Relaxed structures: TiV2Cr

In TiV2Cr, every Cr atom was replaced by Fe, Co, Mo or W. Each began in the structure of TiV2Cr, and the atoms and the lattice relaxed within its symmetry.

TiV2Cr (Immm), relaxed in PBEsol (our DFT code):
{"group": "Immm", "cell": {"a": 2.951, "b": 4.27, "c": 8.405}, "sites": [["Cr", "2c", 0, 0, 0.5], ["Ti", "2a", 0, 0, 0], ["V", "4j", 0, 0.5, 0.2319]]}

TiV2Cr (Immm), relaxed in SG4 (VASP):
{"group": "Immm", "cell": {"a": 2.956, "b": 4.277, "c": 8.425}, "sites": [["Cr", "2c", 0, 0, 0.5], ["Ti", "2a", 0, 0, 0], ["V", "4j", 0, 0.5, 0.2318]]}

TiV2Cr (Immm), relaxed in r2SCAN+rVV10 (our DFT code):
{"group": "Immm", "cell": {"a": 2.965, "b": 4.312, "c": 8.444}, "sites": [["Cr", "2c", 0, 0, 0.5], ["Ti", "2a", 0, 0, 0], ["V", "4j", 0, 0.5, 0.2299]]}

TiV2Cr (Immm), relaxed in HSE06 (our DFT code):
{"group": "Immm", "cell": {"a": 2.948, "b": 4.324, "c": 8.454}, "sites": [["Cr", "2c", 0, 0, 0.5], ["Ti", "2a", 0, 0, 0], ["V", "4j", 0, 0.5, 0.2251]]}

TiV2Fe (Immm), relaxed in PBEsol (our DFT code):
{"group": "Immm", "cell": {"a": 2.917, "b": 4.019, "c": 8.667}, "sites": [["Fe", "2c", 0, 0, 0.5], ["Ti", "2a", 0, 0, 0], ["V", "4j", 0, 0.5, 0.2395]]}

TiV2Fe (Immm), relaxed in r2SCAN+rVV10 (our DFT code):
{"group": "Immm", "cell": {"a": 2.929, "b": 4.034, "c": 8.727}, "sites": [["Fe", "2c", 0, 0, 0.5], ["Ti", "2a", 0, 0, 0], ["V", "4j", 0, 0.5, 0.2386]]}

TiV2Fe (Immm), relaxed in HSE06 (our DFT code):
{"group": "Immm", "cell": {"a": 2.925, "b": 4.009, "c": 8.766}, "sites": [["Fe", "2c", 0, 0, 0.5], ["Ti", "2a", 0, 0, 0], ["V", "4j", 0, 0.5, 0.2372]]}

TiV2Co (Immm), unstable to distortion according to a learned potential, relaxed in PBEsol (our DFT code):
{"group": "Immm", "cell": {"a": 2.975, "b": 3.977, "c": 8.652}, "sites": [["Co", "2c", 0, 0, 0.5], ["Ti", "2a", 0, 0, 0], ["V", "4j", 0, 0.5, 0.2436]]}

TiV2Co (Immm), unstable to distortion according to a learned potential, relaxed in r2SCAN+rVV10 (our DFT code):
{"group": "Immm", "cell": {"a": 2.984, "b": 3.981, "c": 8.737}, "sites": [["Co", "2c", 0, 0, 0.5], ["Ti", "2a", 0, 0, 0], ["V", "4j", 0, 0.5, 0.2434]]}

TiV2Co (Immm), unstable to distortion according to a learned potential, relaxed in HSE06 (our DFT code):
{"group": "Immm", "cell": {"a": 2.963, "b": 3.963, "c": 8.807}, "sites": [["Co", "2c", 0, 0, 0.5], ["Ti", "2a", 0, 0, 0], ["V", "4j", 0, 0.5, 0.2439]]}

TiV2Mo (Immm), relaxed in PBEsol (our DFT code):
{"group": "Immm", "cell": {"a": 3.06, "b": 4.356, "c": 8.589}, "sites": [["Mo", "2c", 0, 0, 0.5], ["Ti", "2a", 0, 0, 0], ["V", "4j", 0, 0.5, 0.2367]]}

TiV2Mo (Immm), relaxed in r2SCAN+rVV10 (our DFT code):
{"group": "Immm", "cell": {"a": 3.078, "b": 4.39, "c": 8.626}, "sites": [["Mo", "2c", 0, 0, 0.5], ["Ti", "2a", 0, 0, 0], ["V", "4j", 0, 0.5, 0.2354]]}

TiV2Mo (Immm), relaxed in HSE06 (our DFT code):
{"group": "Immm", "cell": {"a": 3.075, "b": 4.388, "c": 8.606}, "sites": [["Mo", "2c", 0, 0, 0.5], ["Ti", "2a", 0, 0, 0], ["V", "4j", 0, 0.5, 0.2331]]}

TiV2W (Immm), relaxed in PBEsol (our DFT code):
{"group": "Immm", "cell": {"a": 3.074, "b": 4.383, "c": 8.577}, "sites": [["Ti", "2a", 0, 0, 0], ["V", "4j", 0, 0.5, 0.2391], ["W", "2c", 0, 0, 0.5]]}

TiV2W (Immm), relaxed in SG4 (VASP):
{"group": "Immm", "cell": {"a": 3.08, "b": 4.39, "c": 8.596}, "sites": [["Ti", "2a", 0, 0, 0], ["V", "4j", 0, 0.5, 0.2393], ["W", "2c", 0, 0, 0.5]]}

TiV2W (Immm), relaxed in r2SCAN+rVV10 (our DFT code):
{"group": "Immm", "cell": {"a": 3.09, "b": 4.416, "c": 8.607}, "sites": [["Ti", "2a", 0, 0, 0], ["V", "4j", 0, 0.5, 0.2381], ["W", "2c", 0, 0, 0.5]]}

TiV2W (Immm), relaxed in HSE06 (our DFT code):
{"group": "Immm", "cell": {"a": 3.091, "b": 4.427, "c": 8.579}, "sites": [["Ti", "2a", 0, 0, 0], ["V", "4j", 0, 0.5, 0.2368], ["W", "2c", 0, 0, 0.5]]}

TiV2Mo (Immm), held on the lattice of TiV2Cr, relaxed in r2SCAN (our DFT code):
{"group": "Immm", "cell": {"a": 2.972, "b": 4.324, "c": 8.467}, "sites": [["Mo", "2c", 0, 0, 0.5], ["Ti", "2a", 0, 0, 0], ["V", "4j", 0, 0.5, 0.2373]]}

TiV2Mo (Immm), held on the lattice of TiV2Cr, relaxed in PBEsol (our DFT code):
{"group": "Immm", "cell": {"a": 2.951, "b": 4.27, "c": 8.406}, "sites": [["Mo", "2c", 0, 0, 0.5], ["Ti", "2a", 0, 0, 0], ["V", "4j", 0, 0.5, 0.239]]}

TiV2Mo (Immm), held on the lattice of TiV2Cr, relaxed in r2SCAN+rVV10 (our DFT code):
{"group": "Immm", "cell": {"a": 2.965, "b": 4.312, "c": 8.445}, "sites": [["Mo", "2c", 0, 0, 0.5], ["Ti", "2a", 0, 0, 0], ["V", "4j", 0, 0.5, 0.2376]]}

TiV2Mo (Immm), held on the lattice of TiV2Cr, relaxed in HSE06 (our DFT code):
{"group": "Immm", "cell": {"a": 2.947, "b": 4.322, "c": 8.46}, "sites": [["Mo", "2c", 0, 0, 0.5], ["Ti", "2a", 0, 0, 0], ["V", "4j", 0, 0.5, 0.2351]]}
